Relaxed structures: Ia-3 Y2O3(110) on F-43m CdSe(110)

2 cells of Y2O3(110) on 6 of CdSe(110), with [001] along [1-1-1]; the film is strained by +0.0% and +0.0% in the plane and +0.1% along its normal. The learned potential PET-MAD placed the film on the substrate, for up to three pairs of terminations. DFT then relaxed up to 6 Å on each side of the interface, with the rest of the substrate held and the rest of the film rigid, and the same atoms of each slab alone.

The strained slab of Ia-3 Y2O3(110) alone (120 O and 80 Y atoms), relaxed in r2SCAN+rVV10:
200
Lattice="8.6421 6.1109 0 -8.6421 12.2218 0 0 0 30.24" pbc="T T F"
O 0.491 6.417 6.521
O 7.676 6.68 6.544
O -0.966 9.736 6.543
O 0.491 15.583 6.521
O 4.8 5.19 6.614
Y -3.848 6.053 6.58
O -3.842 8.245 6.614
Y -3.848 15.22 6.58
O 5.192 9.999 6.737
O -3.45 13.055 6.737
Y -1.717 2.559 6.786
Y 2.593 5.643 6.775
Y -6.049 8.698 6.775
Y -1.717 11.726 6.786
O 2.746 3.315 6.858
O 2.935 7.752 6.923
O -5.707 10.807 6.923
O 2.745 12.481 6.858
Y 0.854 8.571 6.955
Y -7.788 11.627 6.955
O -0.434 3.561 8.145
O -0.434 12.727 8.145
Y 6.275 5.654 8.153
Y -2.367 8.71 8.153
O -2.569 6.364 8.28
O -2.569 15.53 8.28
Y 3.948 8.935 8.403
O 1.938 9.94 8.435
Y -4.694 11.991 8.403
O -6.704 12.996 8.435
Y -0.353 5.817 8.471
Y -0.353 14.983 8.471
O 5.996 7.867 8.551
O -2.646 10.922 8.551
Y 1.675 2.95 8.755
O 1.834 5.28 8.797
O -0.238 8.052 8.803
Y 1.675 12.116 8.755
O 1.834 14.447 8.797
O -0.238 17.218 8.803
Y -1.575 2.992 10.163
O 5.274 5.332 10.189
O 2.918 7.856 10.208
O -3.368 8.387 10.189
O -5.724 10.911 10.208
Y -1.576 12.158 10.163
O 4.929 9.959 10.291
O -3.713 13.015 10.291
Y -3.298 6.048 10.392
Y 1.036 9.083 10.379
Y -7.606 12.138 10.379
Y -3.298 15.215 10.392
O 0.455 2.114 10.546
O 3.137 3.314 10.457
O -1.14 5.154 10.534
O 0.455 11.28 10.546
O 3.137 12.481 10.457
O -1.14 14.321 10.534
Y 3.062 5.659 10.618
Y -5.58 8.715 10.618
O -0.336 8.229 11.923
O -0.336 17.395 11.923
O 6.38 8.1 12.004
Y 4.128 8.71 11.998
O -2.262 11.156 12.004
Y -4.514 11.766 11.998
Y 1.827 2.789 12.242
O 1.507 5.043 12.161
Y 6.148 5.846 12.241
Y -2.494 8.902 12.241
Y 1.827 11.955 12.242
O 1.507 14.21 12.161
O 2.147 9.703 12.324
O -6.495 12.758 12.324
Y -0.474 6.039 12.486
O -2.727 6.648 12.479
Y -0.474 15.205 12.486
O -2.727 15.815 12.479
O 3.991 6.519 12.559
O -4.651 9.575 12.559
Y 0.607 9.094 13.87
Y -8.035 12.15 13.87
O 0.517 2.256 14.03
O 3.177 3.462 13.951
O 4.786 9.574 13.96
O 0.517 11.422 14.03
O -3.856 12.63 13.96
O 3.177 12.628 13.951
Y -1.697 2.592 14.115
Y 2.629 5.649 14.115
Y -6.013 8.705 14.115
Y -1.697 11.758 14.115
O -1.276 4.793 14.2
O -1.276 13.959 14.2
O 7.044 6.374 14.271
O 0.748 6.895 14.277
O -1.598 9.429 14.271
O 0.748 16.062 14.277
Y -3.436 5.654 14.359
Y -3.436 14.82 14.359
Y 1.962 2.594 15.743
O 3.902 6.644 15.669
O -4.74 9.699 15.669
Y 1.962 11.761 15.743
O 1.784 9.433 15.75
O -6.858 12.488 15.75
O -2.35 6.897 15.908
O -2.35 16.063 15.908
Y -0.332 5.845 15.988
Y 3.987 8.902 15.988
Y -4.655 11.958 15.988
Y -0.332 15.011 15.988
O 1.686 4.793 16.07
O 1.686 13.96 16.07
Y 6.012 6.042 16.232
O 6.19 8.37 16.225
Y -2.63 9.097 16.232
O -2.452 11.426 16.225
O 4.073 11.16 16.307
O -4.569 14.216 16.307
Y 2.772 6.039 17.617
Y -5.87 9.095 17.617
O 0.93 2.262 17.705
O -1.414 4.796 17.698
O 0.93 11.429 17.705
O -1.414 13.962 17.698
O 0.609 6.9 17.777
O 0.609 16.066 17.777
Y -3.294 6.042 17.861
O 7.458 6.381 17.946
Y 1.03 9.099 17.861
O -1.185 9.437 17.946
Y -7.612 12.155 17.861
Y -3.294 15.209 17.861
O 4.798 5.176 18.024
O -3.844 8.231 18.024
O 3.19 8.23 18.017
O -5.452 11.285 18.017
Y -1.276 2.595 18.106
Y -1.276 11.762 18.106
O 3.991 11.272 19.403
O -4.651 14.327 19.403
O 2.065 5.051 19.492
Y -0.183 5.652 19.494
O 2.066 14.218 19.492
Y -0.183 14.819 19.494
Y 1.823 2.793 19.712
Y 6.163 5.852 19.725
O 5.829 8.104 19.664
Y -2.479 8.907 19.725
O -2.813 11.159 19.664
Y 1.823 11.96 19.712
O -2.159 6.65 19.799
O -2.159 15.817 19.799
Y 3.845 9.111 19.944
Y -4.797 12.166 19.944
O 1.593 9.704 19.987
O -7.049 12.76 19.987
O -0.337 3.452 20.064
O -0.337 12.618 20.064
Y -3.669 6.069 21.373
O 0.51 6.555 21.434
Y -3.669 15.235 21.373
O 0.51 15.722 21.434
O 4.857 5.307 21.478
O 7.51 6.511 21.477
O -3.785 8.362 21.478
O -1.132 9.566 21.477
Y 2.661 5.674 21.619
Y -5.981 8.729 21.619
Y -1.689 2.575 21.703
O 2.728 3.338 21.715
O 3.058 7.9 21.734
O -5.584 10.955 21.734
Y -1.689 11.742 21.703
O 2.728 12.505 21.715
O 5.067 9.954 21.777
O -3.575 13.009 21.777
Y 0.914 8.785 22.01
Y -7.728 11.841 22.01
O -0.35 3.587 23.116
O -2.463 6.392 23.149
O -0.35 12.753 23.116
O -2.463 15.558 23.149
Y 6.37 5.609 23.176
Y -2.272 8.664 23.176
Y 4.026 8.938 23.326
Y -4.616 11.994 23.326
Y -0.297 5.907 23.353
Y -0.297 15.073 23.353
Y 1.645 3.086 23.536
O 5.75 7.688 23.501
O 2.139 10.089 23.457
O -2.892 10.743 23.501
Y 1.645 12.252 23.536
O -6.503 13.144 23.457
O 1.894 5.249 23.657
O -0.265 8.054 23.723
O 1.894 14.415 23.657
O -0.265 17.22 23.723

The interface (66 Cd, 120 O, 66 Se and 80 Y atoms), relaxed in r2SCAN+rVV10:
332
Lattice="8.6421 6.1109 0 -8.6421 12.2218 0 0 0 56" pbc="T T F"
Se 2.166 1.693 7.389
Se -2.155 7.804 7.389
Se 2.166 7.804 7.389
Se 6.487 7.804 7.389
Se -2.155 13.915 7.389
Se 2.166 13.915 7.389
Cd 0.005 0.479 8.121
Cd -4.316 6.59 8.121
Cd 0.005 6.59 8.121
Cd 4.326 6.59 8.121
Cd -4.316 12.701 8.121
Cd 0.005 12.701 8.121
Cd -2.156 3.071 9.613
Cd 2.165 3.071 9.613
Cd -6.477 9.182 9.613
Cd -2.156 9.182 9.613
Cd 2.165 9.182 9.613
Cd -2.156 15.293 9.613
Se 0.004 4.598 9.783
Se 4.325 4.598 9.783
Se -4.318 10.708 9.783
Se 0.003 10.708 9.783
Se 4.325 10.708 9.783
Se 0.004 16.819 9.783
Cd 0.005 0.041 11.94
Se 2.165 1.574 11.851
Cd -4.316 6.152 11.94
Cd 0.005 6.152 11.94
Cd 4.326 6.152 11.94
Se -2.156 7.685 11.851
Se 2.165 7.685 11.851
Se 6.486 7.685 11.851
Cd -4.316 12.263 11.94
Cd 0.005 12.263 11.94
Se -2.156 13.796 11.851
Se 2.165 13.796 11.851
Cd -2.16 3.056 14.045
Cd 2.16 3.055 14.045
Se 0 4.583 14.045
Se 4.321 4.583 14.045
Cd -6.482 9.166 14.045
Cd -2.16 9.166 14.045
Cd 2.16 9.166 14.045
Se -4.321 10.694 14.045
Se 0 10.694 14.045
Se 4.321 10.694 14.045
Cd -2.16 15.277 14.045
Se 0 16.805 14.045
Cd 0 0 16.206
Se 2.161 1.528 16.206
Cd -4.321 6.111 16.206
Cd 0 6.111 16.206
Cd 4.321 6.111 16.206
Se -2.16 7.639 16.206
Se 2.16 7.639 16.206
Se 6.482 7.639 16.206
Cd -4.321 12.222 16.206
Cd 0 12.222 16.206
Se -2.16 13.749 16.206
Se 2.16 13.75 16.206
Cd -2.16 3.056 18.366
Cd 2.16 3.055 18.366
Se 0 4.583 18.366
Se 4.321 4.583 18.366
Cd -6.482 9.166 18.366
Cd -2.16 9.166 18.366
Cd 2.16 9.166 18.366
Se -4.321 10.694 18.366
Se 0 10.694 18.366
Se 4.321 10.694 18.366
Cd -2.16 15.277 18.366
Se 0 16.805 18.366
Cd 0 0 20.527
Se 2.16 1.528 20.527
Cd -4.321 6.111 20.527
Cd 0 6.111 20.527
Cd 4.321 6.111 20.527
Se -2.16 7.639 20.527
Se 2.16 7.639 20.527
Se 6.482 7.639 20.527
Cd -4.321 12.222 20.527
Cd 0 12.222 20.527
Se -2.16 13.749 20.527
Se 2.16 13.75 20.527
Cd -2.16 3.056 22.687
Cd 2.16 3.055 22.687
Se 0 4.583 22.687
Se 4.321 4.583 22.687
Cd -6.482 9.166 22.687
Cd -2.16 9.166 22.687
Cd 2.16 9.166 22.687
Se -4.321 10.694 22.687
Se 0 10.694 22.687
Se 4.321 10.694 22.687
Cd -2.16 15.277 22.687
Se 0 16.805 22.687
Se -2.166 7.507 24.709
Cd -0.097 12.332 24.741
Cd -4.359 12.376 24.675
Cd 0.062 6.079 24.843
Se 2.233 7.601 24.822
Se 6.535 7.59 24.832
Se 2.124 13.743 24.807
Se 2.099 1.606 24.892
Cd 4.258 12.195 24.857
Cd 0.028 18.247 24.928
Cd 4.381 6.026 24.967
Se -2.224 13.903 24.986
Se -0.043 10.465 26.609
Cd -2.313 9.14 26.727
Se -4.5 10.564 26.658
Cd 2.387 9.277 26.862
Cd -2.017 2.923 27.035
Cd 2.236 3.216 27.023
Se 4.577 10.705 27.007
Se 0.03 4.698 27.116
Cd 1.993 15.144 27.085
Se -0.041 16.795 27.179
Cd -2.302 15.42 27.271
Se 4.273 4.831 27.368
Cd -4.322 12.566 28.184
Cd -0.244 12.237 28.439
Cd 0.084 6.945 28.453
Se 2.109 13.183 28.761
Cd -4.041 6.195 29.129
Se -2.191 8.015 29.083
Se -6.415 13.788 29.09
Se 6.441 7.632 29.22
Se 2.073 8.341 29.257
Se -2.216 13.611 29.303
Cd -8.548 12.257 29.358
Cd 3.777 6.395 29.752
O 4.502 11.789 31.246
O 2.454 5.469 31.278
O -0.285 17.417 31.333
Y 4.172 9.584 31.513
O 2.305 14.721 31.504
Y -4.31 12.788 31.583
O -4.128 14.998 31.571
Y 2.332 3.26 31.717
Y 2.221 12.537 31.713
Y 6.586 6.417 31.835
O 4.551 7.385 31.774
O -0.252 8.177 31.807
Y -2.02 9.422 31.763
O -3.899 10.618 31.769
Y 0.299 15.284 31.916
Y 0.37 6.118 31.999
O 0.129 13.028 31.978
O 0.234 3.882 32.059
O 2.298 10.262 32.147
O -6.292 13.242 32.192
Y -5.132 9.301 33.145
Y 3.505 6.128 33.297
O 5.304 9.928 33.324
O 7.687 7.399 33.354
O -2.997 8.37 33.369
O -0.973 10.468 33.355
O -3.275 13.034 33.446
O 5.684 5.341 33.476
Y -3.402 6.144 33.452
Y 0.897 9.197 33.463
Y -7.686 12.286 33.511
O -1.201 5.805 33.64
O 3.137 13.118 33.649
O -1.164 15.002 33.637
Y -3.372 15.34 33.562
O 1.421 16.236 33.636
O 3.085 3.978 33.717
O 1.489 6.96 33.69
Y -1.066 3.531 33.75
Y -1.069 12.682 33.767
O 2.276 10.068 35.11
O -6.381 13.117 35.112
Y 6.469 6.575 35.218
O 4.209 7.155 35.171
Y -2.202 9.605 35.165
O -4.449 10.205 35.162
O 0.434 4.102 35.344
O 0.458 13.276 35.331
Y 0.097 6.356 35.424
Y 4.421 9.419 35.401
Y -4.205 12.457 35.426
Y 0.127 15.528 35.404
O -0.212 8.604 35.47
O -0.204 17.788 35.489
O 4.7 11.676 35.599
Y 2.431 12.268 35.624
Y 2.414 3.094 35.656
O 6.59 8.747 35.715
O -2.042 11.769 35.734
O -3.99 14.707 35.675
Y 1.331 9.214 37.033
Y -7.311 12.269 37.033
O -1.236 5.682 37.114
O 5.799 5.681 37.121
O -2.844 8.736 37.121
O -1.236 14.848 37.114
O 1.422 6.888 37.193
O 1.422 16.055 37.193
Y -0.688 3.494 37.277
Y 3.635 6.551 37.278
Y -5.007 9.607 37.278
Y -0.688 12.66 37.277
O 1.192 2.246 37.44
O 3.216 4.351 37.362
O 3.536 8.878 37.433
O 1.193 11.413 37.44
O -5.106 11.934 37.433
O 3.216 13.518 37.362
Y -3.265 6.546 37.522
Y -3.265 15.712 37.522
O 6.681 8.609 38.831
O -1.961 11.664 38.831
Y -0.02 6.546 38.906
O 0.156 8.874 38.913
Y -0.02 15.713 38.906
O 0.156 18.04 38.913
Y 6.596 6.35 39.15
Y -2.046 9.406 39.15
O 4.292 11.408 39.07
O -4.351 14.464 39.07
Y 2.273 3.296 39.15
O 0.256 4.348 39.233
Y 2.273 12.462 39.15
O 0.256 13.514 39.233
O 4.394 6.881 39.387
Y 4.57 9.209 39.394
O -4.248 9.937 39.387
Y -4.072 12.265 39.394
O -2.131 7.148 39.468
O -2.131 16.314 39.468
Y -0.831 3.099 40.779
Y -0.831 12.266 40.779
O 1.334 2.238 40.938
O 3.357 4.344 40.86
O 1.014 6.879 40.868
O 1.334 11.404 40.938
O 3.357 13.511 40.86
O 1.014 16.045 40.868
Y -3.405 6.154 41.024
Y 0.912 9.205 41.023
Y -7.73 12.261 41.023
Y -3.405 15.321 41.024
O 3.128 8.869 41.108
O -5.514 11.924 41.108
O 7.392 7.019 41.179
O -1.25 10.075 41.179
O 5.785 10.076 41.186
O -2.857 13.131 41.186
Y 3.219 6.545 41.268
Y -5.423 9.6 41.268
O -2.043 7.023 42.577
O -2.043 16.189 42.577
Y 2.135 3.488 42.651
O -0.119 4.096 42.659
Y 2.135 12.654 42.651
O -0.119 13.262 42.659
O 4.754 7.155 42.817
O -3.888 10.21 42.817
Y 0.115 6.35 42.897
Y 4.435 9.408 42.897
Y -4.207 12.464 42.897
Y 0.115 15.516 42.897
O 4.116 11.661 42.978
O -4.526 14.717 42.978
Y 6.735 6.157 43.14
O 0.347 8.604 43.134
Y -1.907 9.213 43.14
O 0.347 17.771 43.134
O 2.272 5.678 43.216
O 2.272 14.844 43.216
Y -2.972 6.167 44.525
Y -2.972 15.333 44.525
O 1.467 2.601 44.603
O 3.062 8.729 44.59
O -5.58 11.784 44.59
O 1.467 11.768 44.603
Y -0.69 3.496 44.747
O 5.746 9.931 44.678
Y -0.69 12.662 44.747
O -2.896 12.986 44.678
Y 3.641 6.531 44.765
O 7.534 7.407 44.847
Y -5.001 9.586 44.765
O -1.108 10.463 44.847
O 5.524 5.307 44.928
O -0.758 5.836 44.95
O -3.118 8.362 44.928
O -0.758 15.002 44.95
Y 1.034 9.605 44.977
Y -7.608 12.66 44.977
O 2.367 5.506 46.341
O 4.447 11.898 46.345
O 2.368 14.672 46.341
O -4.195 14.953 46.345
Y 4.288 9.564 46.389
Y -4.354 12.62 46.389
O -0.038 8.371 46.587
O -0.038 17.537 46.587
Y 2.256 3.268 46.676
Y 6.556 6.38 46.742
O 4.544 7.388 46.709
Y -2.086 9.435 46.742
O -4.098 10.444 46.709
Y 2.256 12.435 46.676
O 0.036 3.806 46.863
O 0.036 12.972 46.863
Y 0.236 6.162 46.995
O 2.179 10.175 46.992
O -6.463 13.231 46.992
Y 0.236 15.329 46.995
O 5.544 5.204 48.224
Y 3.457 6.018 48.197
O -3.098 8.259 48.224
Y -5.185 9.073 48.197
O 5.347 9.927 48.284
O -3.295 12.982 48.284
O -0.846 1.332 48.41
Y -3.441 6.148 48.37
Y 0.896 9.18 48.358
O -0.846 10.498 48.41
Y -7.746 12.235 48.358
Y -3.441 15.314 48.37
O -1.232 5.691 48.533
O -1.232 14.857 48.533
Y -1.245 3.501 48.571
O 3.096 3.862 48.621
O 1.638 7.188 48.607
O -7.004 10.243 48.607
Y -1.245 12.667 48.571
O 3.097 13.029 48.621

The strained slab of Ia-3 Y2O3(110) alone (120 O and 80 Y atoms), relaxed in r2SCAN+rVV10:
200
Lattice="8.6421 6.1109 0 -8.6421 12.2218 0 0 0 30.24" pbc="T T F"
O 2.342 5.49 6.516
O 2.342 14.656 6.516
O 4.489 11.858 6.58
O -4.153 14.914 6.58
O -0.293 8.18 6.749
Y 4.25 9.692 6.712
Y -4.392 12.748 6.712
O -0.293 17.346 6.748
O 4.745 7.533 6.798
O -3.897 10.588 6.798
Y 2.304 3.347 6.891
Y 6.628 6.376 6.922
Y -2.014 9.432 6.922
Y 2.304 12.514 6.892
O 0.145 3.836 7.096
Y 0.334 6.109 7.074
O 2.261 10.194 7.142
O 0.145 13.002 7.096
O -6.381 13.25 7.142
Y 0.334 15.275 7.074
Y 3.518 6.223 8.237
Y -5.124 9.279 8.237
O 5.658 5.343 8.512
O 7.668 7.398 8.462
O -2.984 8.399 8.512
Y 0.909 9.186 8.547
O 5.325 9.959 8.527
O -0.975 10.453 8.462
Y -7.733 12.241 8.547
O -3.317 13.015 8.527
Y -3.379 6.171 8.623
Y -3.379 15.337 8.623
O 3.115 3.996 8.807
O -1.183 5.806 8.763
O 1.474 7.011 8.764
O 3.115 13.163 8.807
O -1.183 14.972 8.763
O 1.474 16.177 8.764
Y -1.072 3.519 8.873
Y -1.072 12.685 8.873
O 2.266 10.065 10.177
O -6.376 13.12 10.177
Y 6.445 6.56 10.297
O 4.198 7.154 10.253
Y -2.197 9.616 10.297
O -4.444 10.21 10.253
O 0.445 4.097 10.439
O 0.445 13.263 10.438
Y 0.123 6.356 10.518
Y 4.424 9.406 10.532
Y -4.218 12.462 10.532
Y 0.123 15.522 10.518
O -0.21 8.605 10.571
O -0.21 17.771 10.571
O 4.667 11.666 10.747
O -3.975 14.721 10.747
Y 2.421 3.096 10.751
O 6.594 8.723 10.833
O -2.048 11.779 10.833
Y 2.421 12.262 10.751
Y 1.327 9.211 12.134
Y -7.315 12.267 12.134
O -1.24 5.679 12.215
O 5.795 5.678 12.222
O -2.847 8.734 12.222
O -1.24 14.845 12.215
O 1.418 6.886 12.294
O 1.418 16.052 12.294
Y -0.692 3.491 12.378
Y 3.632 6.549 12.378
Y -5.01 9.605 12.378
Y -0.692 12.657 12.378
O 1.189 2.244 12.541
O 3.212 4.349 12.463
O 3.532 8.876 12.534
O 1.189 11.41 12.541
O -5.11 11.931 12.534
O 3.212 13.515 12.463
Y -3.269 6.543 12.623
Y -3.269 15.71 12.623
O 6.677 8.606 13.932
O -1.965 11.662 13.932
Y -0.024 6.544 14.007
O 0.152 8.871 14.014
Y -0.024 15.71 14.007
O 0.152 18.038 14.014
O 4.288 11.406 14.171
O -4.354 14.461 14.171
Y 2.269 3.293 14.251
O 0.252 4.346 14.334
Y 6.592 6.348 14.25
Y -2.05 9.403 14.25
Y 2.269 12.459 14.251
O 0.252 13.512 14.334
O 4.39 6.879 14.488
Y 4.566 9.207 14.495
O -4.252 9.935 14.488
Y -4.076 12.262 14.495
O -2.135 7.146 14.569
O -2.135 16.312 14.569
Y -0.835 3.097 15.88
Y -0.835 12.263 15.88
O 1.33 2.235 16.039
O 3.354 4.342 15.961
O 1.01 6.876 15.969
O 1.33 11.402 16.039
O 3.354 13.508 15.961
O 1.01 16.043 15.969
Y -3.409 6.152 16.124
Y 0.908 9.203 16.124
Y -7.734 12.258 16.124
Y -3.409 15.318 16.124
O 3.124 8.866 16.209
O -5.518 11.922 16.209
O 7.388 7.017 16.28
O -1.254 10.072 16.28
O 5.781 10.073 16.287
O -2.861 13.129 16.287
Y 3.215 6.542 16.369
Y -5.427 9.598 16.369
O -2.047 7.02 17.678
O -2.047 16.187 17.678
Y 2.131 3.485 17.752
O -0.123 4.093 17.759
Y 2.131 12.651 17.752
O -0.123 13.26 17.759
O 4.75 7.152 17.918
O -3.892 10.208 17.918
Y 0.111 6.347 17.998
Y 4.431 9.406 17.998
Y -4.211 12.461 17.998
Y 0.111 15.514 17.998
O 4.112 11.659 18.079
O -4.53 14.714 18.079
Y 6.731 6.155 18.241
O 0.344 8.602 18.234
Y -1.911 9.21 18.241
O 0.344 17.768 18.234
O 2.268 5.675 18.317
O 2.268 14.842 18.317
Y -2.976 6.164 19.626
Y -2.976 15.331 19.626
O 1.463 2.599 19.704
O 3.058 8.726 19.691
O -5.584 11.782 19.691
O 1.463 11.765 19.704
Y -0.693 3.493 19.848
O 5.742 9.928 19.779
Y -0.693 12.659 19.848
O -2.9 12.984 19.779
Y 3.637 6.528 19.866
O 7.531 7.405 19.948
Y -5.005 9.584 19.866
O -1.112 10.46 19.948
O 5.52 5.304 20.029
O -3.122 8.36 20.029
O -0.762 5.833 20.05
Y 1.03 9.602 20.078
Y -7.612 12.658 20.078
O -0.762 15 20.05
O 2.364 5.503 21.442
O 4.443 11.895 21.446
O 2.364 14.67 21.442
O -4.199 14.951 21.446
Y 4.285 9.562 21.49
Y -4.357 12.617 21.49
O -0.042 8.368 21.688
O -0.042 17.535 21.688
Y 2.252 3.266 21.777
Y 6.552 6.377 21.843
O 4.54 7.386 21.81
Y -2.09 9.433 21.843
O -4.102 10.441 21.81
Y 2.252 12.432 21.777
O 0.032 3.803 21.964
O 0.032 12.97 21.964
Y 0.232 6.16 22.095
O 2.175 10.173 22.093
O -6.467 13.228 22.093
Y 0.232 15.326 22.095
O 5.54 5.201 23.325
Y 3.453 6.015 23.298
O -3.102 8.257 23.325
Y -5.189 9.071 23.298
O 5.343 9.924 23.385
O -3.299 12.98 23.385
O -0.85 1.329 23.511
Y -3.445 6.145 23.471
Y 0.892 9.177 23.459
O -0.85 10.496 23.511
Y -7.75 12.233 23.459
Y -3.445 15.312 23.471
O -1.235 5.689 23.634
O -1.236 14.855 23.634
Y -1.249 3.498 23.672
O 3.093 3.86 23.722
O 1.634 7.185 23.708
O -7.008 10.241 23.708
Y -1.249 12.665 23.672
O 3.093 13.026 23.722
